Relaxed structures from a DFT study of one H2 molecule in organosilicate glass (SiCOH) with one methyl group to three Si (modelled as Si30C10O55H30)

They can include metastable forms, forms that only their symmetry keeps from distorting, and reference structures, such as a clean host or a free molecule. Many lattices were held, and may come from another functional. Learned potentials proposed many of the starting structures, and made any amorphous part.

A cell of the film with one added H2 (10 C, 32 H, 55 O and 30 Si atoms), relaxed in r2SCAN+rVV10:
127
Lattice="11.9381 -0.1924 -0.2767 -0.1928 12.2302 -0.2485 -0.2786 -0.251 11.684" pbc="T T T"
Si 3.572 7.654 -0.198
C 9.148 9.756 -0.23
O 3.023 9.174 -0.061
O 1.295 11.122 -0.009
O 5.835 3.073 0.061
O 3.386 4.128 0.078
O 0.797 4.535 0.134
O 2.424 6.59 0.188
Si 7.436 10.214 0.232
H 0.082 1.542 0.304
Si 4.264 2.792 0.346
Si 2.221 5.061 0.721
O 10.354 5.083 0.709
O 4.849 7.397 0.741
H 9.784 9.807 0.656
O 7.75 4.723 0.808
O 7.404 11.641 1.034
H 1.491 2.032 1.248
O 6.825 9.096 1.246
C 0.598 1.403 1.258
Si 0.866 11.891 1.346
H 11.69 7.679 1.579
H 9.45 2.193 1.655
Si 9.123 4.643 1.675
O 11.57 10.853 1.722
Si 5.795 8.026 1.868
O 4.138 2.459 1.951
H -0.051 1.776 2.056
H 1.403 8.41 2.217
C 9.427 2.986 2.41
O 6.616 6.83 2.545
O 2.066 11.861 2.471
Si 6.856 -0.126 2.632
O 6.484 1.434 2.552
C 2.232 5 2.56
C 0.391 8.319 2.626
O 5.278 11.28 2.613
H 10.386 2.984 2.939
H 2.081 3.977 2.919
O 8.977 5.737 2.879
Si 11.674 9.747 2.916
H 3.189 5.357 2.957
H 1.439 5.63 2.974
O 4.857 8.712 2.999
Si 5.247 2.313 3.108
H 8.646 2.73 3.132
O 5.868 3.745 3.542
H 0.44 7.633 3.48
O 10.163 9.589 3.466
Si 7.768 6.519 3.619
Si 4.85 10.155 3.708
O 7.611 11.852 3.679
Si 2.094 11.401 4.033
O 8.323 7.878 4.269
O 3.384 10.455 4.283
O 0.727 10.587 4.338
O 4.603 1.645 4.435
Si 9.391 8.985 4.738
O 7.114 5.652 4.82
O 5.96 10.192 4.9
Si 6.255 4.308 5.011
Si 7.309 11.092 5.078
H 10.183 5.246 5.164
O 2.418 0.454 5.274
O 8.576 10.18 5.457
Si 3.72 1.29 5.744
O 10.465 8.358 5.749
O 7.189 3.197 5.784
O 4.87 4.609 5.809
C 10.133 5.534 6.219
O 7.249 -0.083 6.519
O 3.272 2.638 6.521
H 9.079 5.638 6.496
O 0.7 7.11 6.45
Si 11.043 7.089 6.561
O 4.617 0.374 6.734
H 10.551 4.712 6.812
O 2.391 5.089 6.811
Si 3.714 4.156 6.863
H 7.43 9.023 7.274
Si 7.391 3.061 7.395
Si 1.876 6.517 7.395
O 3.17 7.501 7.442
Si 6.042 0.383 7.5
O 6.376 1.907 7.939
O 8.874 2.752 7.971
O 6.968 4.514 7.958
O 10.943 7.472 8.147
H 8.49 10.075 8.22
O 5.588 6.668 8.289
C 7.643 9.388 8.282
H 2.222 9.694 8.341
O 4.361 4.305 8.352
O 4.847 9.195 8.547
O 5.796 11.635 8.528
Si 4.342 7.677 8.551
Si 5.715 5.125 8.764
H 1.235 11.071 8.823
O 1.228 6.405 8.893
H 7.952 8.52 8.871
Si 6.117 10.107 9.01
C 2.065 10.426 9.137
H 2.961 11.047 9.201
H 8.716 0.171 9.497
H 10.463 0.466 9.451
Si 9.153 2.552 9.589
H 8.688 6.395 9.617
Si -0.001 7.211 9.626
C 9.524 0.783 9.915
H 3.68 1.387 9.926
O 3.739 7.198 9.959
O 10.354 3.531 10.071
H 8.129 6.377 10.11
O 6.014 4.97 10.34
O 11.149 6.038 10.346
O 7.789 2.97 10.373
O 0.456 8.522 10.446
O 6.168 10.11 10.633
Si 1.578 9.675 10.744
H 9.299 10.18 10.708
H 9.573 0.576 10.989
H 2.403 0.9 11.049
C 3.465 1.139 10.972
Si 11.002 4.614 11.088
H 8.917 8.487 11.057
H 4.043 0.243 11.228
Si 6.713 3.808 11.241

A cell of the film with one added H2 (10 C, 32 H, 55 O and 30 Si atoms), relaxed in r2SCAN+rVV10:
127
Lattice="11.9381 -0.1924 -0.2767 -0.1928 12.2302 -0.2485 -0.2786 -0.251 11.684" pbc="T T T"
Si 3.57 7.658 -0.199
C 9.138 9.711 -0.223
O 3.026 9.179 -0.062
O 5.811 3.09 0.028
O 1.298 11.128 -0.002
O 3.361 4.134 0.08
O 0.774 4.57 0.114
O 2.414 6.603 0.186
Si 7.432 10.194 0.238
H 0.098 1.563 0.305
Si 4.249 2.803 0.342
Si 2.199 5.076 0.715
O 10.329 5.108 0.691
O 4.841 7.392 0.746
H 9.774 9.743 0.664
O 7.735 4.694 0.83
O 7.405 11.624 1.037
C 0.611 1.419 1.259
H 1.509 2.041 1.254
O 6.818 9.084 1.258
Si 0.867 11.903 1.349
H 9.51 2.199 1.623
H 11.678 7.693 1.577
Si 9.122 4.636 1.674
O 11.562 10.873 1.719
O 4.143 2.473 1.95
Si 5.788 8.013 1.876
H -0.038 1.793 2.057
H 1.391 8.428 2.207
C 9.457 2.978 2.391
O 6.477 1.421 2.547
O 6.605 6.809 2.546
O 2.063 11.87 2.478
Si 6.852 -0.139 2.632
C 2.199 5.01 2.554
C 0.38 8.336 2.621
O 5.274 11.265 2.612
H 10.407 2.988 2.937
H 2.065 3.983 2.91
O 8.972 5.72 2.886
Si 11.661 9.763 2.91
H 3.147 5.383 2.959
H 1.391 5.624 2.965
O 4.853 8.697 3.011
Si 5.247 2.307 3.109
H 8.668 2.693 3.094
H 0.434 7.652 3.476
O 10.148 9.606 3.455
O 5.874 3.735 3.553
Si 7.762 6.506 3.618
Si 4.844 10.146 3.711
O 7.604 11.842 3.681
Si 2.089 11.401 4.037
O 8.314 7.874 4.249
O 3.374 10.447 4.28
O 0.717 10.594 4.337
O 4.598 1.637 4.433
Si 9.385 8.978 4.721
O 7.114 5.645 4.828
O 5.951 10.189 4.906
Si 6.259 4.298 5.02
Si 7.306 11.081 5.08
H 10.171 5.212 5.212
O 2.421 0.447 5.286
O 8.567 10.16 5.458
O 10.473 8.333 5.704
Si 3.726 1.28 5.751
O 7.196 3.187 5.789
O 4.876 4.597 5.823
C 10.127 5.529 6.259
O 0.704 7.083 6.442
O 7.257 -0.092 6.523
O 3.285 2.625 6.538
H 9.075 5.646 6.538
Si 11.049 7.087 6.551
O 4.627 0.359 6.734
O 2.401 5.072 6.845
Si 3.726 4.142 6.885
H 10.544 4.72 6.871
H 10.865 11.163 7.226
H 7.428 8.989 7.281
Si 7.396 3.049 7.4
Si 1.873 6.505 7.404
O 3.163 7.496 7.447
Si 6.05 0.372 7.504
H 10.909 10.5 7.563
O 6.375 1.899 7.942
O 8.876 2.727 7.977
O 6.989 4.508 7.964
O 10.961 7.527 8.124
H 8.502 10.021 8.233
O 5.587 6.663 8.279
C 7.642 9.349 8.291
H 2.209 9.719 8.34
O 4.385 4.29 8.371
Si 4.341 7.671 8.549
O 4.848 9.188 8.543
O 5.812 11.621 8.53
Si 5.735 5.126 8.765
O 1.211 6.41 8.899
H 7.933 8.474 8.88
H 1.304 11.142 8.855
Si 6.123 10.089 9.013
C 2.094 10.442 9.152
H 3.023 11.008 9.229
H 8.777 0.151 9.492
H 10.514 0.485 9.554
Si 9.152 2.545 9.598
Si -0.016 7.235 9.617
H 3.662 1.387 9.93
C 9.541 0.786 9.954
O 3.744 7.193 9.961
O 10.341 3.547 10.061
O 6.061 5.001 10.339
O 11.097 6.067 10.317
O 7.786 2.963 10.377
O 0.454 8.536 10.447
O 6.169 10.091 10.636
Si 1.581 9.685 10.746
H 9.306 10.126 10.717
H 9.528 0.588 11.031
C 3.444 1.146 10.977
H 2.381 0.91 11.052
Si 10.977 4.644 11.069
H 8.884 8.44 11.062
H 4.017 0.249 11.238
Si 6.713 3.811 11.24

A cell of the film with one added H2 (10 C, 32 H, 55 O and 30 Si atoms), relaxed in r2SCAN+rVV10:
127
Lattice="11.9381 -0.1924 -0.2767 -0.1928 12.2302 -0.2485 -0.2786 -0.251 11.684" pbc="T T T"
C 9.134 9.731 -0.25
Si 3.552 7.625 -0.179
O 2.991 9.143 -0.065
O 5.804 3.062 0.013
O 1.276 11.104 -0.005
H 11.809 1.277 0.123
O 3.346 4.082 0.054
O 0.767 4.527 0.103
O 2.415 6.559 0.229
Si 7.435 10.217 0.232
Si 4.244 2.759 0.321
H 9.787 9.766 0.625
Si 2.192 5.017 0.713
O 10.324 5.022 0.712
O 4.84 7.395 0.749
O 7.726 4.653 0.837
H 1.428 1.992 1.039
O 7.419 11.642 1.044
O 6.824 9.096 1.24
C 0.55 1.379 1.251
Si 0.842 11.876 1.347
H 11.673 7.675 1.564
H 9.45 2.146 1.715
Si 9.104 4.593 1.697
O 11.553 10.83 1.725
O 4.136 2.432 1.928
Si 5.797 8.026 1.864
H 0.058 1.806 2.13
H 1.387 8.368 2.25
C 9.427 2.952 2.457
C 2.197 4.9 2.549
O 6.618 6.826 2.534
O 2.044 11.863 2.47
Si 6.863 -0.123 2.638
O 6.488 1.438 2.563
C 0.363 8.293 2.632
O 5.281 11.287 2.612
H 1.979 3.878 2.875
H 3.18 5.175 2.947
O 8.96 5.703 2.888
Si 11.659 9.727 2.921
H 10.392 2.966 2.975
H 1.454 5.572 2.989
O 4.868 8.719 2.996
Si 5.231 2.304 3.101
H 8.656 2.701 3.192
O 5.825 3.746 3.542
H 0.378 7.594 3.477
O 10.149 9.581 3.476
Si 7.756 6.502 3.619
Si 4.849 10.161 3.704
O 7.612 11.849 3.688
Si 2.081 11.395 4.029
O 8.32 7.856 4.271
O 3.377 10.455 4.269
O 0.723 10.566 4.335
O 4.577 1.637 4.423
H 3.136 6.993 4.53
H 2.792 7.626 4.715
Si 9.379 8.969 4.745
O 7.079 5.647 4.816
O 5.949 10.198 4.905
Si 6.218 4.305 5.01
Si 7.305 11.087 5.085
H 10.151 5.231 5.188
O 2.402 0.444 5.276
O 8.56 10.161 5.467
Si 3.707 1.28 5.741
O 7.152 3.189 5.777
O 4.839 4.608 5.82
O 10.457 8.347 5.754
C 10.089 5.528 6.24
O 7.25 -0.088 6.528
O 3.269 2.622 6.535
H 9.032 5.645 6.502
O 0.668 7.072 6.482
Si 11.013 7.075 6.579
O 4.613 0.356 6.716
H 10.49 4.707 6.845
Si 3.702 4.139 6.891
O 2.369 5.06 6.869
H 7.368 8.989 7.27
Si 7.368 3.052 7.387
Si 1.84 6.489 7.437
Si 6.03 0.372 7.496
O 3.126 7.484 7.488
O 6.353 1.899 7.936
O 8.851 2.73 7.955
O 6.966 4.511 7.954
O 10.909 7.477 8.16
H 8.46 9.994 8.231
O 5.565 6.66 8.292
C 7.59 9.335 8.283
H 2.169 9.638 8.345
O 4.371 4.284 8.372
O 5.774 11.614 8.516
Si 4.311 7.654 8.581
O 4.802 9.178 8.597
Si 5.719 5.121 8.771
H 1.154 11 8.814
O 1.176 6.384 8.931
H 7.871 8.449 8.862
Si 6.086 10.09 9.02
C 1.999 10.376 9.132
H 2.882 11.016 9.187
H 8.709 0.14 9.423
H 10.455 0.438 9.467
Si 9.132 2.521 9.572
Si -0.062 7.194 9.649
C 9.494 0.749 9.888
H 3.673 1.347 9.908
O 3.721 7.142 9.983
O 10.335 3.496 10.056
O 6.057 4.984 10.342
O 11.059 6.021 10.349
O 7.777 2.945 10.366
O 0.4 8.492 10.489
O 6.161 10.131 10.64
H 9.292 10.138 10.677
Si 1.535 9.641 10.753
H 9.489 0.527 10.96
H 2.402 0.837 11.027
C 3.46 1.094 10.953
H 8.868 8.458 11.041
Si 10.961 4.586 11.079
H 4.052 0.207 11.208
Si 6.707 3.788 11.236

A cell of the film with one added H2 (10 C, 32 H, 55 O and 30 Si atoms), relaxed in r2SCAN+rVV10:
127
Lattice="11.9381 -0.1924 -0.2767 -0.1928 12.2302 -0.2485 -0.2786 -0.251 11.684" pbc="T T T"
Si 3.579 7.7 -0.205
C 9.142 9.762 -0.222
O 3.03 9.221 -0.093
O 5.826 3.126 -0.03
O 3.379 4.179 0.048
O 1.317 11.179 -0.015
H 11.9 1.375 0.124
O 0.791 4.597 0.133
O 2.419 6.644 0.167
Si 7.441 10.262 0.238
Si 4.267 2.846 0.304
Si 2.223 5.116 0.703
O 10.326 5.113 0.675
H 9.782 9.798 0.662
O 7.734 4.709 0.842
O 4.831 7.445 0.767
O 7.428 11.686 1.047
H 1.487 2.069 1.133
O 6.81 9.15 1.244
C 0.601 1.447 1.279
Si 0.886 11.937 1.347
H 11.729 7.701 1.621
H 9.501 2.224 1.674
Si 9.128 4.665 1.677
O 11.595 10.884 1.713
O 4.173 2.523 1.913
Si 5.795 8.075 1.878
H 0.068 1.843 2.149
H 1.438 8.456 2.241
C 9.468 3.022 2.425
C 2.26 5.052 2.542
O 6.63 6.879 2.539
O 2.086 11.911 2.474
Si 6.876 -0.075 2.642
O 6.5 1.485 2.555
O 5.299 11.33 2.627
C 0.428 8.361 2.656
H 10.429 3.038 2.949
H 2.136 4.023 2.894
H 3.216 5.426 2.927
O 8.988 5.773 2.869
Si 11.697 9.793 2.92
H 1.459 5.662 2.969
O 4.874 8.76 3.024
Si 5.259 2.373 3.09
H 8.694 2.757 3.152
O 5.878 3.804 3.534
H 0.489 7.692 3.522
O 10.181 9.64 3.458
Si 7.784 6.563 3.61
Si 4.87 10.208 3.724
O 7.631 11.906 3.69
Si 2.112 11.457 4.038
O 8.346 7.92 4.255
O 3.401 10.511 4.292
O 0.742 10.648 4.341
O 4.588 1.718 4.409
Si 9.414 9.026 4.729
O 7.129 5.702 4.815
H 0.651 3.412 4.934
O 5.982 10.247 4.914
H 0.57 2.677 5.029
Si 6.268 4.358 5.004
Si 7.338 11.139 5.086
H 10.221 5.285 5.151
O 2.435 0.508 5.282
O 8.6 10.217 5.457
Si 3.742 1.347 5.738
O 10.498 8.394 5.726
O 7.203 3.242 5.77
O 4.889 4.658 5.814
C 10.163 5.571 6.207
O 7.293 -0.04 6.534
O 3.313 2.681 6.549
H 9.107 5.668 6.478
O 0.728 7.14 6.452
Si 11.069 7.128 6.55
O 4.661 0.42 6.698
H 10.582 4.75 6.8
O 2.419 5.125 6.85
Si 3.749 4.202 6.886
H 7.429 9.074 7.276
Si 7.415 3.111 7.381
Si 1.896 6.559 7.415
Si 6.07 0.435 7.493
O 3.189 7.545 7.457
O 6.396 1.962 7.931
O 7.014 4.573 7.94
O 8.895 2.789 7.953
O 10.961 7.531 8.129
H 8.504 10.098 8.236
O 5.623 6.731 8.273
C 7.643 9.427 8.288
H 2.21 9.718 8.328
O 4.416 4.362 8.367
O 5.804 11.689 8.521
Si 4.368 7.724 8.556
O 4.851 9.25 8.563
Si 5.771 5.192 8.757
H 1.191 11.079 8.789
O 1.236 6.464 8.91
H 7.934 8.547 8.87
Si 6.124 10.163 9.015
C 2.036 10.458 9.113
H 2.917 11.099 9.168
H 10.485 0.495 9.447
H 8.738 0.205 9.451
Si 9.177 2.585 9.57
Si -0.01 7.264 9.625
C 9.536 0.812 9.891
H 3.665 1.428 9.898
O 10.386 3.557 10.046
O 3.787 7.223 9.967
O 6.11 5.06 10.328
O 11.116 6.083 10.322
O 7.826 3.018 10.366
O 0.436 8.57 10.462
O 6.18 10.182 10.637
Si 1.57 9.721 10.732
H 9.312 10.165 10.709
C 3.451 1.187 10.946
H 9.559 0.598 10.965
H 2.387 0.953 11.025
Si 10.996 4.657 11.067
H 8.877 8.487 11.073
H 4.024 0.289 11.204
Si 6.739 3.853 11.223

A cell of the film with one added H2 (10 C, 32 H, 55 O and 30 Si atoms), relaxed in r2SCAN+rVV10:
127
Lattice="12.0068 0.1741 -0.2064 0.1736 11.9403 -0.0098 -0.2065 -0.0116 12.2432" pbc="T T T"
H 2.816 0.515 0.046
O 8.939 1.961 -0.007
C 11.235 0.285 0.122
H 2.78 9.387 0.07
O 6.766 3.461 0.22
O 8.803 8.665 0.176
O 8.729 11.292 0.246
H 11.884 1.135 0.351
Si 8.358 3.408 0.427
O 6.509 9.975 0.352
Si 3.121 4.962 0.471
H 11.819 11.333 0.597
Si 9.513 0.595 0.66
Si 8.055 9.945 0.824
Si 5.055 9.535 0.914
O 3.558 6.279 1.288
O 2.481 3.903 1.517
O 5.311 8.145 1.723
O 8.7 3.71 1.965
O 4.585 10.634 2.03
H 0.454 6.489 2.143
O 9.413 0.746 2.282
H 1.633 0.954 2.266
O 4.377 2.269 2.293
Si 4.528 6.915 2.398
O 8.21 9.851 2.436
O 6.809 1.229 2.737
Si 2.948 2.956 2.742
H 0.993 6.56 2.654
O 5.625 5.832 2.891
H 11.508 9.04 2.979
C 1.668 1.683 3.082
H 0.671 2.12 3.189
Si 8.294 1.022 3.409
Si 5.377 1.614 3.386
H 11.289 4.157 3.36
H 0.481 10.301 3.544
Si 8.87 3.846 3.569
Si 4.785 10.723 3.634
H 10.463 5.679 3.675
O 3.648 7.424 3.655
C 11.727 9.796 3.739
C 10.487 4.617 3.946
H 10.82 10.382 3.914
O 4.625 0.336 4.037
H 1.903 1.145 4.006
Si 7.802 10.182 3.966
O 3.28 3.83 4.1
O 6.193 10.066 4.104
O 8.711 2.349 4.218
O 7.646 4.703 4.163
Si 6.39 5.668 4.313
O 3.573 9.974 4.387
O 8.349 11.662 4.36
O 5.56 2.642 4.623
O 6.941 7.089 4.802
H 11.089 2.107 4.878
Si 3.349 8.437 4.878
H 11.818 0.502 5.045
H 10.749 4.554 5.004
O 8.467 9.164 5.026
Si 4.482 3.716 5.2
O 1.824 8.268 5.338
O 5.301 5.1 5.383
Si 0.321 8.856 5.501
C 11.229 1.267 5.559
O 11.421 7.751 5.731
H 10.246 0.842 5.781
Si 7.81 7.933 5.858
O 4.339 8.129 6.101
O 9.003 7.082 6.529
O 3.916 3.265 6.637
O 0.312 9.984 6.686
O 1.55 2.2 6.94
Si 10.575 7.054 6.909
O 6.81 8.438 7.011
O 3.678 0.639 7.07
O 11.014 5.502 7.115
Si 0.081 1.591 7.295
Si 3.089 2.122 7.414
Si 5.234 8.634 7.357
O 5.042 10.242 7.573
O 11.294 2.943 7.899
O 2.501 10.522 8.06
Si 0.888 10.625 8.052
Si 3.93 11.292 8.053
O 0.27 0.243 8.226
O 10.82 7.882 8.28
Si 11.169 4.478 8.372
H 4.775 6.582 8.553
H 8.234 9.28 8.698
C 4.721 7.644 8.813
O 3.207 2.337 9.016
H 5.306 4.332 9.004
H 3.679 7.869 9.067
O 9.864 4.662 9.33
O 0.332 9.761 9.303
H 6.922 3.735 9.398
O 0.474 4.755 9.439
Si 11.639 8.544 9.516
O 4.264 11.856 9.542
H 5.34 7.809 9.698
C 8.009 9.48 9.746
C 6.071 4.306 9.787
H 6.932 9.361 9.89
H 6.414 5.328 9.974
H 8.245 10.529 9.955
Si 3.655 1.338 10.247
O 0.746 7.296 10.223
O 8.845 6.825 10.528
Si 9.659 5.444 10.745
Si 0.559 5.755 10.723
O 10.586 8.827 10.703
H 1.451 0.517 10.942
Si 9.006 8.417 10.857
O 4.933 1.99 10.993
H 3.627 10.154 11.115
Si 5.419 3.513 11.313
O 11.151 5.787 11.316
H 3.668 8.396 11.341
H 11.233 12.046 11.273
C 2.267 1.071 11.416
O 1.782 5.36 11.655
H 1.867 2.027 11.771
O 8.861 4.521 11.766
O 4.159 4.341 11.914
C 3.57 9.354 11.858

A cell of the film with one added H2 (10 C, 32 H, 55 O and 30 Si atoms), relaxed in r2SCAN+rVV10:
127
Lattice="12.0068 0.1741 -0.2064 0.1736 11.9403 -0.0098 -0.2065 -0.0116 12.2432" pbc="T T T"
H 2.772 0.519 0.04
O 8.963 1.966 -0.026
C 11.237 0.262 0.13
H 2.768 9.419 0.068
O 6.771 3.435 0.227
O 8.801 8.681 0.167
O 8.711 11.308 0.238
H 11.89 1.109 0.359
Si 8.367 3.405 0.414
O 6.499 9.982 0.36
Si 3.109 4.96 0.494
H 11.807 11.311 0.619
Si 9.515 0.597 0.652
Si 8.049 9.956 0.82
Si 5.043 9.542 0.918
O 3.516 6.281 1.321
O 2.469 3.895 1.535
O 5.291 8.141 1.709
O 8.726 3.705 1.947
O 4.574 10.629 2.046
O 9.413 0.752 2.275
H 1.645 0.937 2.303
O 4.379 2.272 2.305
Si 4.509 6.924 2.407
O 8.217 9.862 2.431
O 6.812 1.237 2.74
Si 2.949 2.952 2.76
O 5.612 5.846 2.895
H 11.602 8.995 2.964
C 1.676 1.676 3.112
H 0.677 2.109 3.212
Si 8.299 1.029 3.405
Si 5.382 1.618 3.395
H 11.293 4.182 3.356
H 0.523 10.288 3.545
Si 8.876 3.854 3.551
Si 4.791 10.725 3.647
H 10.453 5.698 3.677
O 3.651 7.447 3.672
C 11.774 9.767 3.723
C 10.485 4.635 3.941
H 10.843 10.326 3.857
O 4.637 0.339 4.047
H 1.912 1.149 4.042
Si 7.812 10.187 3.962
O 3.287 3.832 4.113
O 7.64 4.707 4.121
O 6.202 10.066 4.104
O 8.717 2.359 4.209
Si 6.391 5.674 4.307
O 3.585 9.987 4.42
O 8.357 11.669 4.358
O 5.568 2.642 4.635
O 6.954 7.087 4.807
H 11.082 2.117 4.891
Si 3.363 8.448 4.906
H 11.793 0.503 5.047
H 10.74 4.565 5.001
O 8.481 9.164 5.015
Si 4.492 3.72 5.21
O 5.313 5.102 5.386
O 1.846 8.275 5.387
Si 0.337 8.856 5.51
C 11.219 1.275 5.568
O 11.432 7.752 5.735
H 10.233 0.862 5.801
Si 7.825 7.938 5.856
O 4.365 8.132 6.117
O 9.016 7.087 6.53
O 3.923 3.275 6.649
H 8.099 3.458 6.705
O 0.302 9.994 6.684
O 1.556 2.195 6.931
Si 10.587 7.054 6.911
O 6.833 8.457 7.01
O 3.693 0.648 7.076
O 11.025 5.501 7.112
H 8.179 3.989 7.223
Si 0.087 1.593 7.298
Si 3.093 2.127 7.417
Si 5.259 8.644 7.37
O 5.055 10.251 7.589
O 11.306 2.944 7.907
O 2.507 10.524 8.04
Si 0.894 10.627 8.048
Si 3.934 11.297 8.056
O 0.278 0.244 8.229
O 10.835 7.877 8.285
Si 11.176 4.48 8.372
H 4.808 6.591 8.566
H 8.249 9.306 8.691
C 4.757 7.652 8.828
O 3.196 2.343 9.02
H 5.291 4.327 9.025
H 3.717 7.879 9.088
O 9.867 4.672 9.324
O 0.35 9.756 9.301
H 6.904 3.726 9.421
O 0.478 4.756 9.443
Si 11.651 8.544 9.52
O 4.247 11.861 9.55
H 5.382 7.816 9.71
C 8.022 9.5 9.74
C 6.055 4.301 9.809
H 6.944 9.385 9.88
H 6.402 5.323 9.994
H 8.261 10.547 9.957
O 0.752 7.294 10.239
Si 3.633 1.344 10.253
O 8.85 6.838 10.521
Si 9.657 5.453 10.739
Si 0.559 5.751 10.731
O 10.593 8.837 10.701
H 1.42 0.53 10.926
Si 9.012 8.43 10.851
O 4.902 1.994 11.013
H 3.626 10.18 11.119
Si 5.409 3.51 11.337
O 11.148 5.784 11.318
H 3.652 8.422 11.338
H 11.244 12.013 11.283
C 2.234 1.079 11.409
O 8.843 4.53 11.748
O 1.778 5.346 11.666
H 1.835 2.036 11.764
C 3.56 9.379 11.859
O 4.165 4.351 11.958

A cell of the film with one added H2 (10 C, 32 H, 55 O and 30 Si atoms), relaxed in r2SCAN+rVV10:
127
Lattice="12.0068 0.1741 -0.2064 0.1736 11.9403 -0.0098 -0.2065 -0.0116 12.2432" pbc="T T T"
O 8.906 1.955 -0.006
C 11.226 0.31 0.103
H 2.793 0.549 0.054
H 2.782 9.425 0.075
O 6.751 3.478 0.22
O 8.808 8.656 0.183
H 11.865 1.168 0.331
O 8.733 11.281 0.255
Si 8.343 3.41 0.425
O 6.515 9.962 0.374
Si 3.111 4.964 0.487
H 11.825 11.363 0.574
Si 9.505 0.598 0.656
Si 8.063 9.934 0.837
Si 5.055 9.53 0.927
O 3.526 6.272 1.33
O 2.484 3.883 1.519
O 5.3 8.131 1.722
O 8.691 3.712 1.962
O 4.586 10.624 2.047
O 9.424 0.75 2.28
H 1.639 0.938 2.292
O 4.385 2.258 2.294
Si 4.521 6.91 2.417
O 8.227 9.841 2.448
O 6.82 1.224 2.735
Si 2.958 2.944 2.748
O 5.626 5.831 2.904
H 11.572 9 2.975
C 1.679 1.673 3.103
H 0.683 2.112 3.21
H 11.295 4.14 3.344
Si 8.305 1.023 3.408
Si 5.39 1.61 3.386
H 0.515 10.28 3.545
Si 8.875 3.85 3.564
H 10.479 5.674 3.64
Si 4.797 10.721 3.649
O 3.663 7.431 3.683
C 11.762 9.768 3.731
C 10.499 4.616 3.926
H 10.841 10.341 3.875
O 4.642 0.335 4.046
H 1.917 1.143 4.03
Si 7.816 10.18 3.974
O 3.295 3.825 4.101
O 6.206 10.064 4.11
O 8.717 2.353 4.214
O 7.66 4.713 4.168
Si 6.397 5.67 4.323
O 3.589 9.979 4.415
O 8.365 11.663 4.36
O 5.578 2.644 4.617
O 6.942 7.093 4.815
H 11.075 2.103 4.89
Si 3.366 8.442 4.905
H 11.806 0.498 5.046
H 10.764 4.565 4.984
O 8.475 9.165 5.041
Si 4.497 3.71 5.202
O 5.314 5.093 5.395
O 1.844 8.271 5.372
Si 0.335 8.851 5.512
C 11.222 1.263 5.567
O 11.434 7.745 5.739
H 10.241 0.837 5.798
Si 7.817 7.933 5.871
O 4.355 8.13 6.127
O 9.013 7.077 6.53
O 3.932 3.245 6.634
O 0.311 9.987 6.689
O 1.554 2.195 6.926
H 2.219 6.106 6.893
Si 10.584 7.048 6.914
O 6.824 8.433 7.032
O 3.678 0.627 7.077
O 11.019 5.494 7.118
Si 0.087 1.588 7.296
Si 3.09 2.113 7.408
Si 5.249 8.633 7.384
H 2.174 5.638 7.472
O 5.054 10.241 7.603
O 11.304 2.938 7.905
O 2.506 10.509 8.066
Si 0.893 10.621 8.056
Si 3.932 11.287 8.068
O 0.283 0.242 8.23
O 10.824 7.876 8.285
Si 11.171 4.473 8.378
H 4.769 6.584 8.576
H 8.23 9.294 8.71
C 4.733 7.645 8.84
O 3.193 2.339 9.01
H 5.293 4.337 8.998
H 3.695 7.883 9.098
O 9.862 4.658 9.33
O 0.333 9.757 9.306
H 6.906 3.734 9.395
O 0.471 4.749 9.454
Si 11.641 8.541 9.521
O 4.253 11.864 9.554
H 5.359 7.8 9.722
C 6.059 4.313 9.781
C 8.009 9.489 9.76
H 6.932 9.376 9.906
H 6.409 5.335 9.96
H 8.253 10.534 9.976
Si 3.637 1.35 10.249
O 0.746 7.293 10.233
O 8.839 6.824 10.524
Si 9.651 5.442 10.744
Si 0.551 5.754 10.735
O 10.585 8.824 10.705
H 1.438 0.517 10.942
Si 9.006 8.414 10.861
O 4.906 2.015 10.996
H 3.649 10.167 11.122
Si 5.405 3.534 11.312
O 11.14 5.789 11.32
H 11.22 12.075 11.254
C 2.245 1.087 11.413
H 3.652 8.41 11.35
O 1.767 5.361 11.678
H 1.832 2.044 11.751
O 8.852 4.515 11.76
O 4.155 4.376 11.917
C 3.572 9.37 11.866
